Relaxed crystal structures

SrCuTe2 (P21/c), relaxed in r2SCAN:
{"group": "P2_1/c", "cell": {"a": 10.289, "b": 4.624, "c": 9.406, "beta": 90.03}, "sites": [["Sr", "4e", 0.2333, 0.2993, 0.1265], ["Cu", "4e", 0.4982, 0.3039, 0.3998], ["Te", "4e", 0.6345, 0.2904, 0.1369], ["Te", "4e", -0.0004, 0.3099, 0.3787]]}

SrCuTe2 (P4/nmm), relaxed in r2SCAN:
{"group": "P4/nmm", "origin": 2, "cell": {"a": 4.775, "c": 10.39}, "sites": [["Sr", "2c", 0.25, 0.25, 0.3121], ["Cu", "2c", 0.25, 0.25, 0.8819], ["Te", "2a", 0.75, 0.25, 0], ["Te", "2c", 0.25, 0.25, 0.6367]]}
